Relaxed crystal structures

Pd7Au5 (C2/m), relaxed in r2SCAN:
{"group": "C2/m", "cell": {"a": 14.647, "b": 2.819, "c": 10.53, "beta": 117.87}, "sites": [["Pd", "2a", 0, 0, 0], ["Pd", "4i", 0.1385, 0, 0.7484], ["Pd", "4i", 0.1661, 0, 0.4985], ["Pd", "4i", 0.4727, 0, 0.7494], ["Au", "2d", 0, 0.5, 0.5], ["Au", "4i", 0.1943, 0, 0.2538], ["Au", "4i", 0.336, 0, 0.0033]]}

Pd7Au5 (P4/mmm), no spin, relaxed in r2SCAN:
{"group": "P4/mmm", "cell": {"a": 3.984, "c": 12.076}, "sites": [["Pd", "2f", 0, 0.5, 0], ["Au", "2g", 0, 0, 0.1681], ["Au", "2h", 0.5, 0.5, 0.168], ["Pd", "4i", 0, 0.5, 0.3365], ["Au", "1b", 0, 0, 0.5], ["Pd", "1d", 0.5, 0.5, 0.5]]}

HePd28Au20 (P4/mmm), no spin, relaxed in r2SCAN:
{"group": "P4/mmm", "cell": {"a": 8.001, "c": 12.12}, "sites": [["He", "1a", 0, 0, 0], ["Pd", "4l", 0.2705, 0, 0], ["Pd", "4n", 0.255, 0.5, 0], ["Au", "2g", 0, 0, 0.1881], ["Au", "2h", 0.5, 0.5, 0.1691], ["Au", "4i", 0, 0.5, 0.1721], ["Au", "8r", 0.2482, 0.2482, 0.1681], ["Pd", "8s", 0.2547, 0, 0.34], ["Pd", "8t", 0.2518, 0.5, 0.3365], ["Au", "1b", 0, 0, 0.5], ["Au", "1d", 0.5, 0.5, 0.5], ["Au", "2e", 0, 0.5, 0.5], ["Pd", "4k", 0.2511, 0.2511, 0.5]]}

Pd20CuAu15 (C2/m), no spin, relaxed in r2SCAN:
{"group": "C2/m", "cell": {"a": 14.603, "b": 8.459, "c": 10.501, "beta": 117.8}, "sites": [["Cu", "2a", 0, 0, 0], ["Pd", "4g", 0, 0.3307, 0], ["Pd", "4i", 0.1381, 0, 0.7488], ["Pd", "8j", 0.1385, 0.3334, 0.7493], ["Pd", "4i", 0.1659, 0, 0.4977], ["Pd", "8j", 0.1663, 0.3335, 0.4988], ["Pd", "4i", 0.4727, 0, 0.7498], ["Pd", "8j", 0.4727, 0.3345, 0.7514], ["Au", "2d", 0, 0.5, 0.5], ["Au", "4h", 0, 0.1669, 0.5], ["Au", "4i", 0.1933, 0, 0.2515], ["Au", "8j", 0.1945, 0.3333, 0.2535], ["Au", "4i", 0.3358, 0, 0.003], ["Au", "8j", 0.3378, 0.335, 0.0033]]}

Pd7Au5 (C2/m), relaxed in OFR2:
{"group": "C2/m", "cell": {"a": 14.535, "b": 2.802, "c": 10.456, "beta": 117.79}, "sites": [["Pd", "2a", 0, 0, 0], ["Pd", "4i", 0.138, 0, 0.7481], ["Pd", "4i", 0.166, 0, 0.4982], ["Pd", "4i", 0.4724, 0, 0.7496], ["Au", "2d", 0, 0.5, 0.5], ["Au", "4i", 0.1948, 0, 0.2538], ["Au", "4i", 0.3359, 0, 0.0033]]}
